Relaxed surfaces of HfMoN (P4/nmm)

Miller indices refer to the conventional cell with roughly a = 3.2 Å, c = 7.8 Å. A slab's termination, or an adsorbate's site, needn't be the most stable one. Unless it was free, the lattice is the bulk crystal's, which may come from another functional.

A (001) slab with S added as an adsorbate (16 Hf, 16 Mo, 16 N and 1 S atoms), relaxed in RPBE with the first 24 atoms held:
49
Lattice="6.4296 0 0 0 6.4296 0 0 0 28.6342" pbc="T T F"
N 0.804 0.804 6.21
N 4.019 0.804 6.21
N 0.804 4.019 6.21
N 4.019 4.019 6.21
Hf 2.411 2.411 6.523
Hf 5.626 2.411 6.523
Hf 2.411 5.626 6.523
Hf 5.626 5.626 6.523
Mo 0.804 0.804 8.467
Mo 4.019 0.804 8.467
Mo 0.804 4.019 8.467
Mo 4.019 4.019 8.467
Mo 2.411 2.411 9.808
Mo 5.626 2.411 9.808
Mo 2.411 5.626 9.808
Mo 5.626 5.626 9.808
Hf 0.804 0.804 11.839
Hf 4.019 0.804 11.839
Hf 0.804 4.019 11.839
Hf 4.019 4.019 11.839
N 2.411 2.411 12.032
N 5.626 2.411 12.032
N 2.411 5.626 12.032
N 5.626 5.626 12.032
N 0.804 0.805 14.113
N 4.019 0.801 14.1
N 0.804 4.017 14.113
N 4.019 4.021 14.1
Hf 2.415 2.411 14.303
Hf 5.622 2.411 14.303
Hf 2.413 5.626 14.299
Hf 5.624 5.626 14.299
Mo 0.804 0.825 16.344
Mo 4.019 0.821 16.326
Mo 0.804 3.997 16.344
Mo 4.019 4.001 16.326
Mo 2.396 5.626 17.603
Mo 5.641 5.626 17.603
Mo 2.403 2.411 17.692
Mo 5.634 2.411 17.692
Hf 4.019 0.829 19.577
Hf 4.019 3.993 19.577
N 2.516 5.626 19.673
N 5.521 5.626 19.673
Hf 0.804 0.769 19.983
N 2.38 2.411 19.973
N 5.658 2.411 19.973
Hf 0.804 4.054 19.983
S 0.804 5.626 21.996

A (001) slab with S added as an adsorbate (16 Hf, 16 Mo, 16 N and 1 S atoms), relaxed in RPBE with the first 24 atoms held:
49
Lattice="6.4296 0 0 0 6.4296 0 0 0 28.6342" pbc="T T F"
N 0.804 0.804 6.21
N 4.019 0.804 6.21
N 0.804 4.019 6.21
N 4.019 4.019 6.21
Hf 2.411 2.411 6.523
Hf 5.626 2.411 6.523
Hf 2.411 5.626 6.523
Hf 5.626 5.626 6.523
Mo 0.804 0.804 8.467
Mo 4.019 0.804 8.467
Mo 0.804 4.019 8.467
Mo 4.019 4.019 8.467
Mo 2.411 2.411 9.808
Mo 5.626 2.411 9.808
Mo 2.411 5.626 9.808
Mo 5.626 5.626 9.808
Hf 0.804 0.804 11.839
Hf 4.019 0.804 11.839
Hf 0.804 4.019 11.839
Hf 4.019 4.019 11.839
N 2.411 2.411 12.032
N 5.626 2.411 12.032
N 2.411 5.626 12.032
N 5.626 5.626 12.032
N 0.804 0.804 14.102
N 4.019 0.804 14.104
N 0.804 4.018 14.104
N 4.019 4.018 14.106
Hf 2.413 2.412 14.3
Hf 5.625 2.412 14.3
Hf 2.413 5.624 14.3
Hf 5.625 5.624 14.3
Mo 0.804 0.804 16.33
Mo 4.019 0.804 16.337
Mo 0.804 4.018 16.337
Mo 4.019 4.018 16.333
Mo 2.402 2.402 17.654
Mo 5.636 2.402 17.655
Mo 2.403 5.635 17.653
Mo 5.636 5.635 17.654
Hf 4.02 0.804 19.637
Hf 0.804 4.018 19.636
Hf 4.02 4.018 19.596
N 2.428 2.428 19.836
N 5.611 2.427 19.839
N 2.428 5.609 19.835
N 5.61 5.61 19.838
Hf 0.805 0.803 20.215
S 0.813 0.798 22.501

A (001) slab (16 Hf, 16 Mo and 16 N atoms), relaxed in RPBE with the first 24 atoms held:
48
Lattice="6.4296 0 0 0 6.4296 0 0 0 28.6342" pbc="T T F"
N 0.804 0.804 6.21
N 4.019 0.804 6.21
N 0.804 4.019 6.21
N 4.019 4.019 6.21
Hf 2.411 2.411 6.523
Hf 5.626 2.411 6.523
Hf 2.411 5.626 6.523
Hf 5.626 5.626 6.523
Mo 0.804 0.804 8.467
Mo 4.019 0.804 8.467
Mo 0.804 4.019 8.467
Mo 4.019 4.019 8.467
Mo 2.411 2.411 9.808
Mo 5.626 2.411 9.808
Mo 2.411 5.626 9.808
Mo 5.626 5.626 9.808
Hf 0.804 0.804 11.839
Hf 4.019 0.804 11.839
Hf 0.804 4.019 11.839
Hf 4.019 4.019 11.839
N 2.411 2.411 12.032
N 5.626 2.411 12.032
N 2.411 5.626 12.032
N 5.626 5.626 12.032
N 0.804 0.803 14.1
N 4.019 0.804 14.101
N 0.804 4.019 14.1
N 4.019 4.019 14.101
Hf 2.411 2.411 14.296
Hf 5.626 2.411 14.296
Hf 2.411 5.626 14.296
Hf 5.626 5.626 14.296
Mo 0.804 0.804 16.326
Mo 4.019 0.804 16.326
Mo 0.804 4.019 16.326
Mo 4.019 4.018 16.326
Mo 2.412 2.411 17.669
Mo 5.625 2.411 17.669
Mo 2.41 5.626 17.669
Mo 5.627 5.626 17.669
Hf 0.804 0.804 19.612
Hf 4.019 0.804 19.611
Hf 0.804 4.018 19.612
Hf 4.019 4.019 19.611
N 2.411 2.411 19.926
N 5.626 2.411 19.926
N 2.411 5.626 19.926
N 5.626 5.626 19.926
